Relaxed point defects in ZnTa2O6 (Pbcn)

Each is one defect in a periodic cell, named by the atoms that it adds and removes. Nearby atoms may have rearranged, and its site needn't be the most stable one. Unless it was free, the lattice is the bulk crystal's, which may come from another functional.

One interstitial Si atom (O96SiTa32Zn16, charge +2), loosely relaxed in r2SCAN:
145
Lattice="0 0 -10.118 9.4142 0 -5.059 0 -17.1189 0" pbc="T T T"
Ta 9.213 -9.631 -14.036
Zn 7.119 -6.769 -13.918
Ta 9.369 -3.683 -13.895
O 8.108 -10.84 -13.097
O 8.431 -8.027 -13.06
O 8.309 -2.191 -13.124
O 8.094 -16.503 -13.008
O 8.301 -13.558 -13.022
O 8.185 -4.981 -13.016
O 5.925 -12.192 -12.262
O 5.834 -3.594 -12.264
O 6.029 -0.583 -12.282
O 5.786 -14.904 -12.161
O 6.002 -6.38 -12.165
O 5.645 -9.235 -12.145
Ta 7.059 -16.133 -11.382
Ta 4.675 -13.374 -11.366
Zn 7.058 -10.393 -11.384
Ta 4.741 -7.546 -11.383
Ta 9.377 -7.548 -11.387
Ta 7.061 -4.752 -11.379
Zn 4.699 -1.706 -11.399
O 3.518 -6.227 -10.79
O 3.613 -14.907 -10.612
O 8.332 -14.905 -10.603
O 8.47 -9.235 -10.622
O 8.113 -6.383 -10.603
O 8.192 -12.193 -10.503
O 3.463 -12.125 -10.497
O 3.574 -3.589 -10.486
O 8.285 -3.594 -10.496
O 3.383 -0.593 -10.484
O 8.089 -0.585 -10.483
O 3.357 -9.019 -10.049
O 0.981 -8.207 -9.958
O 1.324 -16.507 -9.757
O 6.023 -16.505 -9.757
O 1.191 -4.826 -9.841
O 1.132 -13.55 -9.736
O 5.815 -13.56 -9.742
O 6.008 -10.842 -9.67
O 5.681 -8.027 -9.708
O 5.932 -4.984 -9.745
O 1.199 -10.839 -9.633
O 1.052 -2.16 -9.612
O 5.808 -2.193 -9.64
Zn 0.01 -15.382 -8.852
Zn 4.694 -15.382 -8.856
Ta 7.108 -12.44 -8.871
Ta 2.351 -12.329 -8.853
Ta 4.745 -3.685 -8.871
Ta 2.352 -0.938 -8.852
Ta 7.069 -0.913 -8.852
Si 2.353 -8.175 -8.849
Zn 6.996 -6.773 -8.847
Zn 2.342 -6.018 -8.844
Ta 9.379 -3.728 -8.822
Ta 4.903 -9.634 -8.732
O 8.161 -10.827 -8.158
O 3.503 -10.842 -8.071
O 8.376 -7.983 -8.071
O 3.65 -2.16 -8.093
O 8.31 -2.191 -8.078
O 8.098 -16.507 -7.951
O 3.569 -13.55 -7.969
O 8.306 -13.582 -7.951
O 8.179 -4.985 -7.961
O 3.379 -16.507 -7.949
O 3.509 -4.824 -7.863
O 1.341 -9.016 -7.655
O 3.718 -8.213 -7.749
O 5.951 -12.164 -7.234
O 1.239 -12.125 -7.207
O 1.128 -3.585 -7.216
O 5.861 -3.609 -7.223
O 1.319 -0.593 -7.221
O 6.025 -0.589 -7.224
O 1.09 -14.907 -7.094
O 5.793 -14.907 -7.104
O 5.841 -9.228 -7.149
O 5.959 -6.407 -7.07
O 1.181 -6.221 -6.918
Ta 9.38 -7.611 -6.464
Ta 4.682 -13.376 -6.356
Ta 2.353 -16.169 -6.315
Ta 7.058 -16.151 -6.324
Ta 0.028 -13.375 -6.341
Zn 7.057 -10.536 -6.328
Zn 2.408 -10.332 -6.347
Ta 7.057 -4.803 -6.323
Zn 0.007 -1.711 -6.304
Zn 4.703 -1.726 -6.325
Ta 4.736 -7.614 -6.184
Ta 2.323 -4.719 -6.215
O 3.618 -14.906 -5.562
O 8.154 -6.408 -5.577
O 8.324 -14.908 -5.544
O 8.275 -9.231 -5.501
O 3.444 -6.346 -5.541
O 3.506 -12.165 -5.41
O 8.165 -12.164 -5.413
O 8.254 -3.611 -5.42
O 3.604 -3.519 -5.416
O 3.388 -0.592 -5.416
O 8.093 -0.589 -5.423
O 3.686 -9.199 -5.332
O 1.059 -8.008 -4.787
O 1.32 -16.518 -4.691
O 6.02 -16.507 -4.697
O 5.811 -13.583 -4.696
O 1.128 -13.545 -4.685
O 5.937 -4.986 -4.683
O 1.308 -10.796 -4.64
O 5.739 -7.981 -4.579
O 1.242 -4.916 -4.591
O 1.073 -2.195 -4.581
O 5.808 -2.19 -4.567
O 5.956 -10.825 -4.492
Ta 0.009 -9.6 -3.875
Zn 0.017 -15.367 -3.79
Zn 4.688 -15.367 -3.798
Ta 2.349 -12.367 -3.793
Ta 7.008 -12.439 -3.778
Zn 2.35 -6.885 -3.797
Ta 4.741 -3.728 -3.818
Ta 2.353 -0.965 -3.794
Ta 7.049 -0.911 -3.796
Ta 4.691 -9.601 -3.714
O 3.461 -4.914 -2.993
O 3.633 -2.193 -3.004
O 3.385 -16.518 -2.897
O 3.574 -13.544 -2.901
O 3.393 -10.795 -2.947
O 3.642 -8.007 -2.805
O 1.015 -9.197 -2.257
O 1.197 -12.165 -2.176
O 1.1 -3.52 -2.167
O 1.317 -0.59 -2.173
O 1.257 -6.345 -2.052
O 1.086 -14.905 -2.027
Ta 2.381 -4.726 -1.369
Ta 2.35 -16.167 -1.274
Zn 0.004 -1.723 -1.263
Ta 0.02 -13.376 -1.232
Zn 2.294 -10.326 -1.24

One interstitial Si atom (O96SiTa32Zn16, charge +4), loosely relaxed in r2SCAN:
145
Lattice="0 0 -10.118 9.4142 0 -5.059 0 -17.1189 0" pbc="T T T"
Zn 9.403 -15.432 -13.907
Ta 9.083 -9.523 -13.886
Ta 9.386 -3.735 -13.919
O 8.096 -10.841 -13.054
O 8.312 -2.217 -13.146
O 8.084 -16.528 -13.005
O 8.299 -13.539 -13.033
O 8.357 -7.976 -13.008
O 8.17 -4.987 -13.021
O 5.916 -12.184 -12.282
O 5.828 -3.587 -12.272
O 6.022 -0.595 -12.286
O 5.647 -9.202 -12.202
O 5.784 -14.9 -12.146
O 5.963 -6.354 -12.149
Ta 2.355 -16.174 -11.378
Ta 7.058 -16.156 -11.383
Ta 4.685 -13.383 -11.359
Zn 7.059 -10.346 -11.385
Ta 4.684 -7.531 -11.429
Ta 7.058 -4.731 -11.382
Zn 4.706 -1.722 -11.381
Zn 9.41 -1.724 -11.384
O 3.61 -14.895 -10.584
O 8.333 -14.901 -10.62
O 8.468 -9.202 -10.564
O 8.154 -6.354 -10.617
O 3.451 -6.322 -10.619
O 8.202 -12.185 -10.481
O 3.462 -12.09 -10.493
O 3.594 -3.59 -10.485
O 8.289 -3.588 -10.493
O 3.386 -0.597 -10.474
O 8.095 -0.595 -10.479
O 3.488 -9.14 -10.247
O 1.322 -16.519 -9.752
O 6.034 -16.527 -9.76
O 5.761 -7.975 -9.758
O 1.223 -4.938 -9.769
O 5.818 -13.539 -9.731
O 1.121 -13.419 -9.727
O 6.022 -10.842 -9.712
O 1.216 -8.014 -9.672
O 5.946 -4.986 -9.745
O 1.07 -2.207 -9.629
O 5.805 -2.215 -9.619
O 1.358 -10.496 -9.536
Zn 4.715 -15.433 -8.857
Ta 7.113 -12.436 -8.864
Ta 2.35 -12.309 -8.853
Ta 9.41 -9.551 -8.863
Ta 5.034 -9.523 -8.885
Si 2.349 -9.108 -8.853
Zn 2.357 -6.39 -8.85
Ta 2.351 -0.967 -8.852
Ta 7.072 -0.947 -8.853
Zn 7.079 -6.69 -8.833
Ta 4.734 -3.732 -8.844
Ta 9.401 -3.736 -8.842
O 3.345 -10.492 -8.172
O 8.115 -10.766 -8.12
O 3.634 -2.206 -8.076
O 8.328 -2.211 -8.073
O 3.381 -16.518 -7.952
O 8.314 -13.566 -7.953
O 3.582 -13.416 -7.978
O 3.478 -8.012 -8.036
O 8.428 -7.919 -7.967
O 8.181 -4.986 -7.968
O 8.097 -16.512 -7.945
O 3.481 -4.935 -7.934
O 1.214 -9.141 -7.459
O 1.241 -12.09 -7.211
O 5.93 -12.118 -7.246
O 5.754 -9.17 -7.203
O 1.108 -3.591 -7.219
O 5.847 -3.63 -7.211
O 1.316 -0.598 -7.231
O 6.029 -0.583 -7.228
O 1.093 -14.894 -7.121
O 5.792 -14.888 -7.115
O 5.941 -6.413 -7.088
O 1.25 -6.321 -7.087
Ta 2.348 -16.175 -6.327
Ta 7.058 -16.163 -6.323
Ta 0.017 -13.384 -6.347
Ta 4.705 -13.374 -6.34
Ta 9.41 -13.375 -6.306
Zn 7.057 -10.473 -6.324
Ta 4.656 -7.598 -6.271
Ta 0.018 -7.53 -6.277
Ta 7.059 -4.814 -6.323
Ta 2.332 -4.717 -6.287
Zn 4.707 -1.71 -6.325
Zn 9.408 -1.714 -6.32
Zn 2.32 -10.421 -6.204
O 3.612 -14.89 -5.592
O 8.175 -6.413 -5.56
O 3.41 -6.348 -5.572
O 8.325 -14.888 -5.531
O 3.478 -12.153 -5.434
O 8.188 -12.119 -5.4
O 3.673 -9.192 -5.435
O 8.359 -9.171 -5.447
O 3.588 -3.572 -5.43
O 8.271 -3.63 -5.436
O 3.384 -0.589 -5.417
O 8.088 -0.584 -5.419
O 1.321 -16.519 -4.697
O 6.019 -16.512 -4.701
O 1.129 -13.551 -4.698
O 5.803 -13.566 -4.693
O 1.06 -7.965 -4.723
O 5.689 -7.919 -4.681
O 1.224 -4.969 -4.668
O 5.935 -4.985 -4.68
O 1.085 -2.216 -4.572
O 5.788 -2.21 -4.573
O 1.258 -10.795 -4.53
O 6.001 -10.766 -4.528
Zn 0.012 -15.4 -3.793
Zn 4.691 -15.401 -3.794
Ta 2.351 -12.403 -3.794
Ta 7.005 -12.434 -3.782
Ta 4.703 -9.553 -3.785
Zn 2.351 -6.758 -3.796
Zn 7.038 -6.691 -3.813
Ta 4.716 -3.734 -3.805
Ta 2.35 -0.961 -3.793
Ta 7.046 -0.948 -3.793
O 3.442 -10.794 -3.055
O 3.617 -2.216 -3.015
O 3.381 -16.519 -2.889
O 3.573 -13.55 -2.888
O 3.643 -7.964 -2.868
O 3.48 -4.968 -2.919
O 1.224 -12.153 -2.152
O 1.028 -9.191 -2.155
O 1.114 -3.573 -2.157
O 1.317 -0.591 -2.169
O 1.091 -14.89 -1.995
O 1.293 -6.349 -2.019
Zn 2.374 -10.424 -1.382
Ta 0.049 -7.598 -1.317
Ta 2.372 -4.718 -1.3

One interstitial Si atom (O96SiTa32Zn16), loosely relaxed in r2SCAN:
145
Lattice="0 0 -10.118 9.4142 0 -5.059 0 -17.1189 0" pbc="T T T"
O 8.114 -16.556 -13.081
O 8.349 -13.477 -13.078
O 8.14 -10.722 -13.116
O 8.304 -2.235 -13.117
O 8.389 -7.936 -13.034
O 8.181 -4.968 -13.037
O 5.95 -12.161 -12.282
O 5.741 -9.134 -12.306
O 5.824 -3.592 -12.311
O 5.96 -0.687 -12.319
O 5.715 -14.992 -12.225
O 5.971 -6.329 -12.167
Ta 6.978 -16.318 -11.606
Ta 4.735 -13.362 -11.448
Zn 7.066 -10.29 -11.403
Ta 4.703 -7.598 -11.407
Ta 9.406 -7.585 -11.411
Ta 7.052 -4.791 -11.396
Zn 4.635 -1.875 -11.368
Ta 2.405 -16.205 -11.346
Zn 9.373 -1.784 -11.35
O 8.072 -14.775 -10.907
O 3.65 -14.953 -10.603
O 3.444 -6.326 -10.63
O 8.143 -6.322 -10.632
O 3.524 -12.193 -10.478
O 8.19 -12.055 -10.531
O 3.653 -9.128 -10.5
O 8.385 -9.108 -10.502
O 3.588 -3.58 -10.509
O 8.295 -3.585 -10.51
O 8.021 -0.573 -10.485
O 3.43 -0.617 -10.412
O 5.811 -13.594 -9.787
O 1.044 -7.948 -9.756
O 5.734 -7.922 -9.777
O 5.935 -4.922 -9.763
O 1.312 -16.542 -9.732
O 5.92 -10.721 -9.719
O 1.236 -4.967 -9.749
O 6.308 -16.105 -9.608
O 1.168 -13.55 -9.608
O 1.301 -10.759 -9.621
O 1.066 -2.214 -9.609
O 5.771 -2.149 -9.598
Si 7.355 -14.651 -9.345
Ta 2.409 -12.314 -8.867
Ta 0.016 -9.527 -8.861
Ta 4.701 -9.498 -8.877
Zn 2.361 -6.81 -8.873
Zn 7.055 -6.806 -8.867
Ta 0.009 -3.79 -8.854
Zn 0.043 -15.288 -8.842
Zn 4.531 -15.304 -8.804
Ta 7.071 -12.161 -8.807
Ta 4.719 -3.734 -8.848
Ta 2.308 -0.958 -8.815
Ta 7.109 -0.978 -8.771
O 3.466 -10.746 -8.075
O 8.133 -10.592 -8.089
O 8.282 -2.298 -8.085
O 3.589 -2.219 -8.072
O 3.675 -7.932 -7.967
O 8.414 -7.884 -7.965
O 3.485 -4.953 -7.988
O 8.186 -4.988 -7.977
O 3.33 -16.524 -7.907
O 3.605 -13.546 -7.947
O 8.203 -16.812 -7.728
O 8.399 -13.015 -7.688
O 5.751 -9.137 -7.251
O 5.943 -0.558 -7.261
O 1.271 -12.089 -7.2
O 5.882 -12.121 -7.218
O 1.041 -9.138 -7.238
O 1.119 -3.594 -7.222
O 5.836 -3.6 -7.226
O 1.282 -0.613 -7.177
O 5.872 -14.902 -7.125
O 1.273 -6.332 -7.121
O 5.981 -6.339 -7.103
O 1.028 -14.903 -7.017
Ta 2.364 -4.807 -6.362
Zn 4.652 -1.735 -6.354
Ta 7.054 -16.162 -6.272
Ta 2.289 -16.15 -6.274
Ta 4.715 -13.322 -6.293
Ta 0.01 -13.225 -6.335
Zn 2.351 -10.309 -6.33
Zn 7.068 -10.273 -6.308
Ta 4.714 -7.604 -6.339
Ta 7.071 -4.806 -6.338
O 3.634 -14.932 -5.575
O 8.339 -14.912 -5.553
O 3.449 -6.336 -5.576
O 8.153 -6.332 -5.556
O 3.478 -12.157 -5.422
O 3.677 -9.153 -5.44
O 8.395 -9.133 -5.424
O 3.568 -3.597 -5.441
O 8.288 -3.597 -5.429
O 8.077 -0.694 -5.406
O 3.358 -0.611 -5.404
O 8.267 -12.069 -5.328
O 6.03 -16.563 -4.678
O 1.07 -13.491 -4.676
O 5.861 -13.531 -4.703
O 1.055 -7.915 -4.729
O 5.747 -7.95 -4.715
O 1.235 -4.982 -4.707
O 5.937 -4.986 -4.698
O 1.305 -16.52 -4.629
O 1.274 -10.749 -4.551
O 5.985 -10.748 -4.583
O 5.762 -2.258 -4.639
O 1.05 -2.212 -4.549
Ta 7.044 -1.091 -3.873
Zn 4.64 -15.376 -3.84
Ta 2.323 -12.324 -3.773
Ta 7.106 -12.31 -3.824
Ta 0.026 -9.453 -3.816
Ta 4.709 -9.523 -3.81
Zn 2.364 -6.794 -3.807
Zn 7.056 -6.811 -3.808
Ta 0.011 -3.817 -3.817
Ta 4.686 -3.823 -3.821
Ta 2.356 -1 -3.778
Zn 0.068 -15.48 -3.527
O 3.461 -10.77 -3.039
O 3.622 -2.251 -3.033
O 3.391 -16.564 -2.884
O 3.569 -13.557 -2.938
O 3.672 -7.946 -2.917
O 3.464 -4.994 -2.926
O 1.056 -9.117 -2.175
O 1.119 -3.6 -2.171
O 1.377 -12.13 -2.071
O 1.35 -0.651 -2.131
O 1.275 -6.327 -2.034
O 1.171 -14.908 -1.939
Zn 2.351 -10.309 -1.283
Ta 0.012 -7.592 -1.265
Ta 2.353 -4.799 -1.267
Zn 0.01 -1.798 -1.284
Ta 0.069 -13.327 -1.207

One interstitial Si atom (O96SiTa32Zn16, charge +1, atomic moments summing to 0.7 μB), loosely relaxed in r2SCAN:
145
Lattice="0 0 -10.118 9.4142 0 -5.059 0 -17.1189 0" pbc="T T T"
Ta 7.1 -12.304 -13.923
O 8.122 -16.566 -13.117
O 8.344 -13.487 -13.054
O 8.147 -10.728 -13.095
O 8.305 -2.237 -13.135
O 8.389 -7.943 -13.028
O 8.178 -4.975 -13.037
O 5.958 -0.702 -12.367
O 5.959 -12.166 -12.26
O 5.738 -9.131 -12.298
O 5.82 -3.593 -12.318
O 5.727 -14.992 -12.218
O 5.97 -6.33 -12.164
Ta 6.986 -16.351 -11.647
Ta 4.713 -13.375 -11.473
Ta 2.386 -16.194 -11.356
Zn 7.064 -10.27 -11.398
Ta 4.705 -7.59 -11.399
Ta 9.4 -7.578 -11.411
Ta 7.046 -4.783 -11.397
Zn 4.63 -1.862 -11.382
Zn 9.379 -1.795 -11.363
O 8.087 -14.845 -10.87
O 3.645 -14.942 -10.603
O 3.44 -6.326 -10.626
O 8.14 -6.323 -10.629
O 8.211 -12.117 -10.485
O 3.659 -9.138 -10.493
O 8.39 -9.113 -10.492
O 3.586 -3.574 -10.514
O 8.29 -3.581 -10.509
O 8.01 -0.588 -10.511
O 3.572 -12.216 -10.444
O 3.411 -0.607 -10.433
O 5.918 -13.615 -9.788
O 5.733 -7.919 -9.769
O 1.233 -4.97 -9.752
O 5.931 -4.92 -9.765
O 1.314 -16.529 -9.736
O 6.237 -16.156 -9.656
O 5.949 -10.707 -9.689
O 1.048 -7.951 -9.745
O 1.179 -13.539 -9.598
O 1.314 -10.767 -9.61
O 1.065 -2.22 -9.62
O 5.769 -2.141 -9.617
Si 7.213 -14.715 -9.383
Ta 0.025 -9.533 -8.851
Ta 4.695 -9.481 -8.864
Zn 2.363 -6.805 -8.867
Zn 7.058 -6.801 -8.862
Ta 0.002 -3.798 -8.857
Ta 4.711 -3.736 -8.852
Zn 0.045 -15.292 -8.846
Zn 4.486 -15.313 -8.799
Ta 2.425 -12.31 -8.843
Ta 7.101 -12.099 -8.775
Ta 2.302 -0.967 -8.828
Ta 7.103 -0.986 -8.794
O 3.472 -10.751 -8.061
O 8.146 -10.578 -8.062
O 8.293 -2.267 -8.083
O 3.593 -2.214 -8.08
O 3.676 -7.936 -7.959
O 8.417 -7.881 -7.955
O 3.481 -4.954 -7.991
O 8.181 -4.975 -7.977
O 3.331 -16.543 -7.905
O 3.611 -13.555 -7.94
O 8.186 -16.703 -7.819
O 8.423 -13.042 -7.692
O 5.975 -0.564 -7.265
O 1.279 -12.107 -7.175
O 5.889 -12.133 -7.213
O 1.043 -9.142 -7.228
O 5.751 -9.132 -7.241
O 1.114 -3.594 -7.226
O 5.833 -3.592 -7.235
O 1.281 -0.618 -7.189
O 5.855 -14.91 -7.134
O 1.27 -6.333 -7.118
O 5.979 -6.338 -7.103
O 1.032 -14.911 -7.017
Ta 2.359 -4.801 -6.362
Zn 4.655 -1.728 -6.365
Ta 2.298 -16.164 -6.276
Ta 7.068 -16.152 -6.292
Ta 0.017 -13.262 -6.341
Ta 4.723 -13.335 -6.28
Zn 2.356 -10.303 -6.318
Zn 7.052 -10.239 -6.272
Ta 4.717 -7.594 -6.326
Ta 7.062 -4.797 -6.34
O 3.634 -14.938 -5.569
O 8.341 -14.898 -5.561
O 3.445 -6.333 -5.573
O 8.15 -6.327 -5.552
O 8.084 -0.683 -5.452
O 3.475 -12.174 -5.41
O 3.678 -9.153 -5.43
O 8.404 -9.132 -5.411
O 3.562 -3.595 -5.446
O 8.281 -3.593 -5.43
O 3.357 -0.609 -5.403
O 8.272 -12.066 -5.309
O 6.038 -16.564 -4.7
O 5.869 -13.531 -4.694
O 5.748 -7.952 -4.709
O 1.06 -7.916 -4.723
O 1.23 -4.982 -4.706
O 5.928 -4.987 -4.702
O 5.76 -2.263 -4.659
O 1.286 -16.526 -4.648
O 1.062 -13.532 -4.643
O 5.986 -10.753 -4.562
O 1.049 -2.213 -4.554
O 1.271 -10.759 -4.537
Ta 7.053 -1.098 -3.912
Zn 4.659 -15.405 -3.847
Ta 2.303 -12.316 -3.776
Ta 4.698 -9.518 -3.796
Ta 0.041 -9.422 -3.806
Zn 2.37 -6.782 -3.801
Zn 7.058 -6.808 -3.804
Ta 0.009 -3.814 -3.822
Ta 4.681 -3.82 -3.825
Ta 2.345 -0.997 -3.779
Zn 0.089 -15.414 -3.59
O 3.461 -10.775 -3.029
O 3.614 -2.246 -3.04
O 3.377 -16.547 -2.89
O 3.587 -13.543 -2.928
O 3.67 -7.948 -2.909
O 3.459 -4.994 -2.928
O 1.063 -9.108 -2.165
O 1.115 -3.593 -2.171
O 1.391 -12.125 -2.051
O 1.337 -0.629 -2.139
O 1.138 -14.89 -1.961
O 1.272 -6.323 -2.032
Zn 2.35 -10.298 -1.279
Ta 2.351 -4.792 -1.269
Zn 0.028 -1.813 -1.287
Ta 0.074 -13.31 -1.181
Ta 0.013 -7.579 -1.249

One interstitial Si atom (O96SiTa32Zn16, charge +3, atomic moments summing to 0.7 μB), loosely relaxed in r2SCAN:
145
Lattice="0 0 -10.118 9.4142 0 -5.059 0 -17.1189 0" pbc="T T T"
Ta 9.189 -9.635 -14.021
Zn 7.122 -6.748 -13.908
Ta 9.371 -3.691 -13.899
O 8.104 -10.835 -13.086
O 8.311 -2.2 -13.123
O 8.093 -16.509 -13.007
O 8.297 -13.553 -13.025
O 8.434 -8.03 -13.049
O 8.174 -4.989 -13.019
O 5.922 -12.185 -12.265
O 5.83 -3.583 -12.264
O 6.028 -0.582 -12.284
O 5.786 -14.9 -12.159
O 5.633 -9.22 -12.14
O 5.979 -6.362 -12.147
Ta 7.058 -16.133 -11.382
Ta 4.679 -13.375 -11.362
Zn 7.058 -10.378 -11.383
Ta 4.729 -7.533 -11.381
Ta 9.388 -7.533 -11.384
Ta 7.059 -4.732 -11.381
Zn 4.697 -1.696 -11.401
O 3.45 -6.292 -10.665
O 3.613 -14.906 -10.608
O 8.331 -14.901 -10.605
O 8.483 -9.22 -10.626
O 8.137 -6.363 -10.618
O 8.195 -12.186 -10.5
O 3.464 -12.118 -10.496
O 3.573 -3.617 -10.48
O 8.288 -3.583 -10.498
O 3.381 -0.596 -10.482
O 8.089 -0.582 -10.481
O 3.354 -9.069 -10.064
O 1.013 -8.097 -9.882
O 1.322 -16.515 -9.756
O 6.023 -16.51 -9.758
O 1.178 -4.873 -9.83
O 5.818 -13.553 -9.739
O 1.131 -13.526 -9.732
O 6.013 -10.835 -9.68
O 5.683 -8.03 -9.717
O 5.943 -4.99 -9.744
O 1.205 -10.794 -9.636
O 1.059 -2.181 -9.615
O 5.805 -2.201 -9.641
Zn 0.008 -15.391 -8.85
Zn 4.694 -15.39 -8.856
Ta 7.115 -12.44 -8.871
Ta 2.351 -12.318 -8.853
Si 2.351 -8.358 -8.854
Zn 6.994 -6.748 -8.855
Zn 2.35 -6.062 -8.851
Ta 4.745 -3.692 -8.866
Ta 2.351 -0.945 -8.852
Ta 7.066 -0.916 -8.854
Ta 9.38 -3.725 -8.831
Ta 4.928 -9.635 -8.745
O 8.152 -10.803 -8.157
O 3.497 -10.794 -8.07
O 8.38 -7.954 -8.066
O 3.643 -2.181 -8.09
O 8.316 -2.197 -8.084
O 8.097 -16.509 -7.95
O 3.57 -13.525 -7.973
O 8.182 -4.979 -7.962
O 3.38 -16.514 -7.95
O 8.308 -13.576 -7.949
O 3.525 -4.873 -7.874
O 3.69 -8.097 -7.826
O 1.349 -9.068 -7.643
O 1.238 -12.117 -7.209
O 5.949 -12.148 -7.239
O 1.129 -3.615 -7.224
O 5.858 -3.608 -7.221
O 1.321 -0.597 -7.224
O 6.025 -0.587 -7.225
O 1.089 -14.905 -7.098
O 5.794 -14.901 -7.106
O 5.809 -9.211 -7.142
O 5.963 -6.404 -7.069
O 1.252 -6.29 -7.042
Ta 9.38 -7.596 -6.468
Ta 4.686 -13.374 -6.36
Ta 2.353 -16.168 -6.317
Ta 7.058 -16.152 -6.324
Ta 0.024 -13.375 -6.344
Zn 7.059 -10.526 -6.325
Zn 2.414 -10.377 -6.313
Ta 7.058 -4.795 -6.323
Zn 0.005 -1.699 -6.304
Zn 4.702 -1.718 -6.326
Ta 4.736 -7.596 -6.179
Ta 2.332 -4.728 -6.223
O 3.618 -14.902 -5.568
O 8.153 -6.404 -5.576
O 8.323 -14.901 -5.541
O 8.307 -9.211 -5.505
O 3.439 -6.345 -5.526
O 3.502 -12.163 -5.413
O 8.167 -12.148 -5.407
O 3.693 -9.186 -5.356
O 8.258 -3.609 -5.424
O 3.595 -3.538 -5.419
O 3.388 -0.592 -5.415
O 8.091 -0.587 -5.422
O 1.064 -7.996 -4.788
O 1.319 -16.522 -4.694
O 6.02 -16.509 -4.697
O 5.808 -13.576 -4.697
O 1.127 -13.546 -4.689
O 5.935 -4.98 -4.683
O 1.302 -10.792 -4.619
O 5.737 -7.954 -4.581
O 1.22 -4.948 -4.635
O 1.08 -2.207 -4.581
O 5.801 -2.197 -4.563
O 5.965 -10.802 -4.491
Ta 0.012 -9.588 -3.87
Zn 0.017 -15.373 -3.791
Zn 4.686 -15.373 -3.797
Ta 2.351 -12.382 -3.794
Ta 7.001 -12.44 -3.776
Zn 2.351 -6.872 -3.795
Ta 4.738 -3.725 -3.813
Ta 2.352 -0.963 -3.794
Ta 7.05 -0.915 -3.794
Ta 4.689 -9.588 -3.719
O 3.399 -10.792 -2.969
O 3.483 -4.947 -2.952
O 3.623 -2.206 -3.006
O 3.384 -16.521 -2.894
O 3.575 -13.546 -2.898
O 3.639 -7.995 -2.801
O 1.2 -12.163 -2.174
O 1.009 -9.186 -2.232
O 1.108 -3.539 -2.167
O 1.315 -0.592 -2.173
O 1.263 -6.346 -2.063
O 1.085 -14.902 -2.019
Ta 2.372 -4.731 -1.364
Ta 2.349 -16.167 -1.271
Zn 2.289 -10.375 -1.275
Zn 0.002 -1.717 -1.261
Ta 0.015 -13.374 -1.228
